Relaxed structures: P63/mmc BaAgP(0001) on I4/mmm Sm2O2Te(101)

6 cells of BaAgP(0001) on 4 of Sm2O2Te(101), with [1-100] along [010]; the film is strained by +2.8% and −1.2% in the plane and −0.5% along its normal. The learned potential PET-MAD placed the film on the substrate, for up to three pairs of terminations. DFT then relaxed up to 6 Å on each side of the interface, with the rest of the substrate held and the rest of the film rigid, and the same atoms of each slab alone.

The interface (30 Ag, 30 Ba, 40 O, 30 P, 40 Sm and 20 Te atoms), relaxed in r2SCAN+rVV10:
190
Lattice="-7.9828 0 0 0 -13.2891 0 0 0 53.76" pbc="T T F"
Sm -7.982 -12.875 7.064
Sm -3.99 -12.875 7.064
O -5.987 -11.943 7.083
O -1.995 -11.943 7.083
Sm -5.986 -6.23 7.064
Sm -1.995 -6.23 7.064
O -3.991 -5.298 7.083
O 0 -5.298 7.083
Te -3.996 -8.588 7.995
Te -0.005 -8.588 7.995
Te -5.992 -1.943 7.995
Te -2 -1.943 7.995
O -3.991 -12.14 9.021
O 0 -12.14 9.021
O -5.987 -5.495 9.021
O -1.996 -5.495 9.021
Sm -5.987 -11.12 9.195
Sm -1.996 -11.12 9.195
Sm -3.992 -4.475 9.195
Sm 0 -4.475 9.195
Sm -5.987 -7.151 10.536
Sm -1.996 -7.151 10.536
Sm -3.992 -0.506 10.536
Sm 0 -0.506 10.536
O -5.987 -12.715 10.805
O -1.995 -12.715 10.805
O -3.991 -6.07 10.805
O 0 -6.07 10.805
Te -3.991 -9.693 11.688
Te 0 -9.693 11.688
Te -5.987 -3.048 11.688
Te -1.996 -3.048 11.688
O -5.987 -6.67 12.64
O -1.996 -6.67 12.64
O -3.991 -0.025 12.64
O 0 -0.025 12.64
Sm -5.987 -12.23 12.982
Sm -1.996 -12.23 12.982
Sm -3.991 -5.586 12.982
Sm 0 -5.586 12.982
Sm -5.987 -8.354 14.202
Sm -1.996 -8.354 14.202
Sm -3.991 -1.709 14.202
Sm 0 -1.709 14.202
O -3.991 -7.27 14.544
O 0 -7.27 14.544
O -5.987 -0.625 14.544
O -1.996 -0.625 14.544
Te -3.991 -10.892 15.495
Te 0 -10.892 15.495
Te -5.987 -4.247 15.495
Te -1.996 -4.247 15.495
O -5.987 -7.869 16.447
O -1.996 -7.869 16.447
O -3.991 -1.224 16.447
O 0 -1.224 16.447
Sm -3.991 -6.785 16.789
Sm 0 -6.785 16.789
Sm -5.987 -0.14 16.789
Sm -1.996 -0.14 16.789
Sm -5.987 -9.553 18.009
Sm -1.996 -9.553 18.009
Sm -3.991 -2.908 18.009
Sm 0 -2.908 18.009
O -3.991 -8.468 18.351
O 0 -8.468 18.351
O -5.987 -1.824 18.351
O -1.996 -1.824 18.351
Te -3.991 -12.09 19.303
Te 0 -12.09 19.303
Te -5.987 -5.446 19.303
Te -1.996 -5.446 19.303
O -2.029 -9.03 20.242
O -0.006 -2.43 20.245
O -5.99 -9.06 20.251
O -3.986 -2.428 20.278
Sm -0.017 -7.891 20.511
Sm -1.999 -1.358 20.588
Sm -5.99 -1.319 20.564
Sm -4.019 -8.014 20.653
Sm -1.946 -10.788 21.696
Sm -6.075 -10.684 21.849
Sm -0.002 -3.987 21.937
O -0.056 -9.567 22.023
Sm -3.999 -4.057 21.964
O -3.985 -9.801 22.218
O -2.012 -2.965 22.247
O -5.971 -2.934 22.155
Te -6.276 -6.523 22.88
Te -0.05 -0.043 22.904
Te -4.004 -13.196 23.248
Te -2.365 -6.617 23.497
O -1.751 -10.437 23.969
O -6.184 -10.072 24.112
O -7.917 -3.332 24.148
O -4.018 -3.332 24.134
Sm -0.241 -8.935 24.168
Sm -5.902 -2.23 24.322
Sm -3.833 -10.365 24.486
Sm -2.008 -2.397 24.501
Ba -6.745 -12.109 25.699
Ba -5.473 -7.796 25.84
Ba -7.465 -5.066 25.922
Ag -2.858 -5.762 26.208
Ag -2.746 -8.636 27.098
P -0.462 -7.854 27.109
Ag -4.161 -3.415 27.106
Ag -3.626 -12.628 27.171
Ag -7.966 -1.56 27.243
P -5.396 -1.308 27.23
P -1.596 -3.521 27.344
P -4.632 -10.272 27.39
Ag -0.463 -10.249 27.431
P -1.163 -12.598 27.775
P -4.892 -5.728 27.871
Ba -6.448 -12.511 29.612
Ba -6.307 -8.081 29.635
Ba -2.336 -5.842 29.599
Ba -2.556 -1.483 29.598
Ba -6.455 -3.611 29.657
Ba -2.494 -10.422 29.861
P -3.75 -12.53 31.872
Ag -1.092 -12.531 31.874
P -7.741 -10.315 31.872
Ag -5.084 -10.316 31.874
P -3.75 -8.1 31.872
Ag -1.092 -8.101 31.874
P -7.741 -5.886 31.872
Ag -5.084 -5.886 31.874
P -3.75 -3.671 31.872
Ag -1.092 -3.671 31.874
P -7.741 -1.456 31.872
Ag -5.084 -1.456 31.874
Ba -6.417 -12.531 34.078
Ba -2.426 -10.316 34.078
Ba -6.417 -8.101 34.078
Ba -2.426 -5.887 34.078
Ba -6.417 -3.672 34.078
Ba -2.426 -1.457 34.078
Ag -3.761 -12.531 36.283
P -1.101 -12.531 36.283
Ag -7.752 -10.316 36.283
P -5.092 -10.316 36.283
Ag -3.761 -8.101 36.283
P -1.101 -8.101 36.283
Ag -7.752 -5.886 36.283
P -5.092 -5.886 36.283
Ag -3.761 -3.671 36.283
P -1.101 -3.671 36.283
Ag -7.752 -1.457 36.283
P -5.092 -1.456 36.283
Ba -6.417 -12.53 38.488
Ba -2.426 -10.315 38.488
Ba -6.417 -8.1 38.488
Ba -2.426 -5.885 38.488
Ba -6.417 -3.671 38.488
Ba -2.426 -1.456 38.488
P -3.75 -12.53 40.693
Ag -1.092 -12.531 40.695
P -7.741 -10.315 40.693
Ag -5.084 -10.316 40.695
P -3.75 -8.1 40.693
Ag -1.092 -8.101 40.695
P -7.741 -5.886 40.693
Ag -5.084 -5.886 40.695
P -3.75 -3.671 40.693
Ag -1.092 -3.671 40.695
P -7.741 -1.456 40.693
Ag -5.084 -1.456 40.695
Ba -6.475 -12.533 42.916
Ba -2.397 -10.319 42.887
Ba -6.475 -8.103 42.916
Ba -2.397 -5.889 42.887
Ba -6.475 -3.673 42.916
Ba -2.397 -1.46 42.887
P -5.041 -10.316 44.914
P -5.041 -5.887 44.914
P -5.041 -1.457 44.914
Ag -3.919 -12.532 45.027
Ag -3.919 -8.102 45.027
Ag -3.919 -3.672 45.027
P -1.1 -12.533 45.227
P -1.1 -8.103 45.227
P -1.1 -3.673 45.227
Ag -7.549 -10.318 45.303
Ag -7.549 -5.888 45.303
Ag -7.549 -1.458 45.303
Ba -2.491 -10.315 46.909
Ba -2.491 -5.885 46.909
Ba -2.491 -1.456 46.909

The strained slab of P63/mmc BaAgP(0001) alone (30 Ag, 30 Ba and 30 P atoms), relaxed in r2SCAN+rVV10:
90
Lattice="-7.9828 0 0 0 -13.2891 0 0 0 34.56" pbc="T T F"
Ba -6.486 -12.504 6.668
Ba -6.484 -8.073 6.669
Ba -6.485 -3.645 6.669
Ag -3.581 -12.501 8.269
P -5.107 -10.289 8.328
Ag -3.58 -8.074 8.269
P -5.106 -5.859 8.33
Ag -3.581 -3.645 8.269
P -5.107 -1.429 8.329
Ag -7.923 -10.29 8.518
Ag -7.927 -5.859 8.518
Ag -7.923 -1.429 8.519
P -1.064 -12.504 8.612
P -1.064 -8.075 8.612
P -1.064 -3.644 8.612
Ba -2.49 -10.289 10.641
Ba -2.491 -5.859 10.641
Ba -2.491 -1.429 10.64
Ba -6.407 -12.504 10.692
Ba -6.407 -8.074 10.691
Ba -6.407 -3.645 10.691
P -3.762 -12.502 12.868
Ag -1.105 -12.503 12.87
P -7.754 -10.288 12.868
Ag -5.096 -10.288 12.87
P -3.762 -8.073 12.868
Ag -1.105 -8.073 12.87
P -7.754 -5.858 12.868
Ag -5.096 -5.858 12.87
P -3.762 -3.643 12.868
Ag -1.105 -3.644 12.87
P -7.754 -1.428 12.868
Ag -5.096 -1.429 12.87
Ba -6.43 -12.503 15.075
Ba -2.439 -10.289 15.075
Ba -6.43 -8.074 15.075
Ba -2.439 -5.859 15.075
Ba -6.43 -3.644 15.075
Ba -2.439 -1.429 15.075
Ag -3.774 -12.503 17.279
P -1.114 -12.503 17.28
Ag -7.765 -10.288 17.279
P -5.105 -10.288 17.28
Ag -3.774 -8.073 17.279
P -1.114 -8.073 17.28
Ag -7.765 -5.859 17.279
P -5.105 -5.858 17.28
Ag -3.774 -3.644 17.279
P -1.114 -3.644 17.28
Ag -7.765 -1.429 17.279
P -5.105 -1.429 17.28
Ba -6.43 -12.502 19.485
Ba -2.438 -10.287 19.485
Ba -6.43 -8.073 19.485
Ba -2.438 -5.858 19.485
Ba -6.43 -3.643 19.485
Ba -2.438 -1.428 19.485
P -3.762 -12.502 21.69
Ag -1.105 -12.503 21.692
P -7.754 -10.288 21.69
Ag -5.096 -10.288 21.692
P -3.762 -8.073 21.69
Ag -1.105 -8.073 21.692
P -7.754 -5.858 21.69
Ag -5.096 -5.858 21.692
P -3.762 -3.643 21.69
Ag -1.105 -3.644 21.692
P -7.754 -1.428 21.69
Ag -5.096 -1.429 21.692
Ba -6.488 -12.505 23.913
Ba -2.41 -10.291 23.884
Ba -6.488 -8.075 23.913
Ba -2.41 -5.862 23.884
Ba -6.488 -3.646 23.913
Ba -2.41 -1.432 23.884
P -5.053 -10.289 25.91
P -5.053 -5.859 25.91
P -5.053 -1.429 25.91
Ag -3.931 -12.504 26.023
Ag -3.931 -8.075 26.023
Ag -3.931 -3.645 26.023
P -1.112 -12.505 26.224
P -1.112 -8.075 26.224
P -1.112 -3.646 26.224
Ag -7.561 -10.29 26.299
Ag -7.561 -5.86 26.299
Ag -7.561 -1.431 26.299
Ba -2.504 -10.287 27.906
Ba -2.504 -5.857 27.906
Ba -2.504 -1.428 27.906
